Relaxed structures: amorphous SiO2/HfO2 with an oxide layer of 75% Ge and 25% Hg

Each slab has the added oxide between SiO2 below and HfO2 above. Learned potentials melted, quenched and relaxed it. DFT then relaxed only its middle, for up to 12 steps.

A slab (Ge6Hf24Hg2O110Si24), relaxed in r2SCAN:
166
Lattice="10.5 0 0 0 10.5 0 0 0 29" pbc="T T F"
O 7.371 4.934 5.217
O 4.651 5.591 5.189
O 2.756 3.813 5.426
O 6.246 7.569 5.404
O 1.428 1.684 5.465
O 9.384 2.866 5.459
O 9.777 0.232 5.729
Si 6.162 5.963 5.707
O 4.251 1.66 5.891
Si 10.389 1.69 6.033
Si 8.045 3.649 6.046
Si 3.29 5.213 6.008
O 2.093 6.323 6.02
O 6.211 10.37 6.03
Si 2.782 2.344 6.113
O 6.855 2.518 6.069
O 8.3 8.687 6.177
O 0.492 8.458 6.367
Si 6.706 8.83 6.35
Si 5.757 1.38 6.505
Si 9.676 9.382 6.613
Si 1.117 7.121 7.059
O 6.214 5.723 7.312
O 8.59 4.231 7.486
O 3.717 4.89 7.538
O 10.267 6.33 7.545
O 10.495 1.789 7.665
O 2.528 2.356 7.732
O 6.161 8.542 7.847
O 5.701 1.542 8.117
O 9.468 9.701 8.183
O 0.676 4.146 8.349
Si 9.78 4.975 8.311
Si 5.046 5.304 8.344
O 2.06 7.514 8.33
Si 1.121 2.605 8.506
O 5.58 4.044 9.186
Si 5.359 8.183 9.207
O 3.962 9.076 9.217
O 4.869 6.624 9.279
Si 2.426 8.622 9.45
O 1.258 9.751 9.364
Si 5.532 2.454 9.467
Si 10.159 9.463 9.631
O 9.276 5.415 9.772
O 4.056 2.147 10.079
O 1.393 2.205 10.054
O 9.918 7.961 10.296
O 6.357 8.53 10.431
Hg 6.683 0.007 10.544
O 6.688 2.006 10.501
O 9.543 0.12 10.593
Si 2.761 2.656 10.852
Si 9.734 6.454 10.934
O 2.675 4.277 11.011
O 2.233 8.125 10.97
O 0.607 5.883 11.596
O 8.611 6.344 12.087
Hg 0.074 0.664 12.21
Si 1.951 5.191 12.16
O 2.726 1.962 12.322
O 4.378 8.532 12.308
Si 2.876 7.923 12.422
O 2.965 6.339 12.667
O 6.311 6.794 13.204
O 6.836 9.363 13.247
O 7.13 4.362 13.269
Si 7.652 5.889 13.299
Si 5.638 8.241 13.28
O 1.712 4.214 13.443
O 4.545 3.8 13.558
O 1.942 8.557 13.599
Ge 2.99 3.019 13.732
O 9.608 8.793 13.736
O 0.873 0.594 14.096
Si 6.012 3.669 14.253
O 6.338 2.07 14.37
Ge 0.641 9.351 14.437
Ge 8.118 9.39 14.457
O 8.481 6.139 14.705
O 4.885 8.326 14.71
O 8.385 0.538 14.91
O 2.875 2.209 15.216
Si 7.115 1.339 15.583
O 6.126 4.316 15.713
O 7.59 8.467 15.879
Ge 4.777 9.465 15.968
O 6.153 0.085 16.137
O 0.429 9.581 16.13
Hf 1.535 1.17 16.259
Ge 8.188 6.83 16.276
O 3.21 10.074 16.331
O 0.108 2.574 16.496
O 7.546 2.273 16.787
O 9.428 7.292 17.438
O 5.04 8.412 17.389
O 7.18 6.09 17.465
Hf 6.707 3.993 17.618
O 2.285 2.247 17.833
Ge 10.479 3.66 17.873
O 5.044 2.8 17.996
O 8.945 4.515 17.968
O 1.409 4.777 18.078
O 4.858 5.251 18.068
O 8.622 10.22 18.1
O 1.461 10.477 18.106
O 1.671 7.9 18.157
Hf 10.422 9.043 18.253
Hf 6.722 9.453 18.282
Hf 3.262 9.238 18.432
O 5.022 0.059 18.496
Hf 3.373 3.881 18.471
O 10.362 2.452 19.224
Hf 8.66 6.249 19.348
O 7.147 2.542 19.416
O 6.924 7.827 19.371
Hf 5.264 6.536 19.512
Hf 8.672 1.217 19.58
Hf 1.686 1.335 19.619
Hf 5.309 1.634 19.637
Hf 1.474 6.421 19.569
O 3.682 7.742 19.666
O 10.186 7.704 19.738
O 6.942 0.05 20.037
O 3.431 2.557 20.015
O 3.209 5.234 20.027
O 6.905 5.248 19.978
O 10.381 10.485 20.034
O 10.339 5.241 20.062
O 3.099 10.399 20.075
O 1.606 1.129 21.686
O 5.1 1.128 21.68
O 8.609 1.131 21.679
O 1.606 6.378 21.683
O 5.103 6.379 21.683
O 8.607 6.382 21.68
O 1.604 3.856 21.877
O 5.101 3.857 21.872
O 8.603 3.859 21.873
O 1.606 9.105 21.875
O 5.102 9.107 21.879
O 8.606 9.111 21.875
Hf 3.352 4.977 22.168
Hf 6.852 4.976 22.166
Hf 10.353 4.976 22.166
Hf 3.353 10.225 22.172
Hf 6.854 10.224 22.166
Hf 10.357 10.227 22.167
Hf 1.603 2.392 23.268
Hf 5.102 2.39 23.262
Hf 8.603 2.39 23.261
Hf 1.604 7.641 23.266
Hf 5.104 7.64 23.267
Hf 8.605 7.643 23.263
O 3.355 1.102 23.641
O 6.855 1.101 23.631
O 10.354 1.101 23.638
O 3.353 6.351 23.638
O 6.855 6.351 23.635
O 10.354 6.353 23.634
O 3.353 3.543 23.694
O 6.851 3.54 23.688
O 10.351 3.542 23.692
O 3.352 8.792 23.698
O 6.854 8.792 23.692
O 10.354 8.794 23.692

A slab (Ge6Hf24Hg2O110Si24), relaxed in r2SCAN:
166
Lattice="10.5 0 0 0 10.5 0 0 0 29" pbc="T T F"
O 0.847 8.879 5.185
O 0.932 1.259 5.4
O 0.265 6.257 5.511
O 2.784 7.264 5.527
Si 1.23 7.497 5.955
Si 0.783 10.255 6.036
O 1.045 3.868 6.105
O 5.348 8.243 6.137
O 8.918 4.305 6.174
O 4.71 5.647 6.265
Si 10.377 4.962 6.418
Si 4.135 7.156 6.384
Si 1.398 2.364 6.529
O 9.794 10.191 6.632
O 8.168 1.87 6.755
O 2.973 2.084 6.831
O 4.761 0.127 6.921
O 6.418 3.913 6.952
Si 7.937 3.423 7.129
O 7.31 9.97 7.137
O 2.071 10.156 7.054
Si 5.804 9.42 7.205
Si 8.584 0.428 7.379
Si 3.33 0.616 7.46
Si 5.347 4.935 7.58
O 1.03 7.616 7.584
O 0.608 2.029 7.91
O 3.703 7.353 7.943
O 10.328 5.417 7.98
O 4.253 4.157 8.489
O 5.888 6.121 8.602
O 8.192 3.64 8.702
Si 0.256 6.779 8.749
O 5.713 8.797 8.709
O 9.165 0.664 8.901
Si 4.938 7.411 8.999
O 3.46 0.611 9.068
O 9.286 7.41 9.18
Si 10.447 1.583 9.306
O 1.052 0.747 10.115
Si 4.081 3.696 10.058
O 10.114 2.894 10.197
Si 8.684 3.645 10.221
O 1.082 6.712 10.154
Si 2.608 1.152 10.318
O 2.773 2.768 10.272
Si 8.608 6.795 10.502
O 4.322 7.517 10.463
O 5.355 2.876 10.641
O 8.552 5.205 10.562
O 7.185 7.418 10.939
O 3.924 4.986 10.996
O 7.823 2.799 11.278
Si 3.967 6.454 11.614
O 3.075 0.456 11.707
O 9.676 7.085 11.741
Si 0.972 7.305 11.747
O 1.087 8.923 11.734
Si 6.354 2.467 11.846
O 6.216 0.872 12.096
O 2.52 6.786 12.24
Si 6.657 7.358 12.495
O 5.215 6.6 12.666
Ge 1.867 10.151 12.698
O 10.005 4.711 12.791
O 0.72 0.969 12.97
O 6.438 8.859 13.031
O 8.422 0.038 13.252
O 6.207 3.259 13.254
Si 9.425 6.202 13.343
O 7.802 6.53 13.296
Si 6.796 10.427 13.278
O 0.455 6.993 13.473
Ge 9.791 0.858 13.945
O 2.508 9.405 14.141
Ge 10.282 3.903 14.345
O 9.31 2.465 14.418
O 6.111 0.373 14.668
Si 5.721 3.485 14.788
Hg 1.968 6.833 14.765
O 4.179 3.036 14.902
O 9.312 5.354 14.929
O 1.317 3.861 15.092
O 5.935 5.015 15.303
O 9.127 7.697 15.311
O 10.26 10.373 15.285
Hg 3.528 10.233 15.677
O 6.654 2.626 15.931
Ge 9.218 9.257 16.105
O 3.342 6.683 16.218
Ge 6.491 0.821 16.389
Hf 2.844 3.248 16.383
Ge 8.846 6.268 16.489
Hf 5.365 6.504 16.576
O 7.69 9.993 16.608
O 4.869 0.443 17.044
O 7.289 7.158 16.974
O 2.059 1.64 17.112
O 8.239 4.801 17.425
O 10.379 5.96 17.416
O 10.144 8.784 17.463
O 4.558 2.994 17.645
O 5.146 8.248 17.689
O 2.504 4.677 17.751
Hf 6.676 3.597 17.977
Hf 1.82 6.611 18.049
O 5.423 5.28 18.064
O 2.328 8.465 18.064
O 6.884 1.488 18.163
O 9.976 1.513 18.185
Hf 6.976 8.233 18.82
Hf 1.397 1.501 18.995
Hf 4.609 1.376 19.12
Hf 9.52 4.947 19.246
O 3.066 0.123 19.267
Hf 3.909 4.509 19.327
O 8.537 6.989 19.34
Hf 3.928 8.592 19.312
Hf 8.625 1.305 19.443
O 8.164 3.381 19.45
O 3.256 6.511 19.444
Hf 10.032 8.552 19.378
O 8.311 9.743 19.382
O 2.974 2.732 19.595
O 0.392 3.464 19.715
O 0.551 6.71 19.743
O 5.581 10.059 19.736
O 5.598 3.268 19.811
O 5.756 7.172 19.883
O 0.466 10.307 19.862
O 4.42 1.518 21.425
O 9.667 1.517 21.421
O 4.415 5.01 21.427
O 9.665 5.01 21.429
O 4.419 8.509 21.428
O 9.667 8.507 21.427
O 1.693 1.513 21.622
O 6.944 1.512 21.617
O 1.69 5.012 21.63
O 6.942 5.011 21.624
O 1.693 8.509 21.625
O 6.943 8.51 21.622
Hf 0.578 3.261 21.914
Hf 5.827 3.261 21.91
Hf 0.578 6.761 21.917
Hf 5.828 6.759 21.911
Hf 0.581 10.261 21.909
Hf 5.831 10.262 21.911
Hf 3.165 1.512 23.009
Hf 8.415 1.512 23.006
Hf 3.164 5.01 23.014
Hf 8.413 5.01 23.012
Hf 3.164 8.51 23.012
Hf 8.413 8.509 23.01
O 2.015 3.26 23.441
O 4.456 3.261 23.384
O 7.265 3.26 23.435
O 9.707 3.26 23.386
O 2.015 6.763 23.445
O 4.455 6.76 23.382
O 7.265 6.762 23.438
O 9.705 6.761 23.387
O 2.018 10.262 23.435
O 4.458 10.263 23.381
O 7.268 10.263 23.435
O 9.707 10.264 23.376
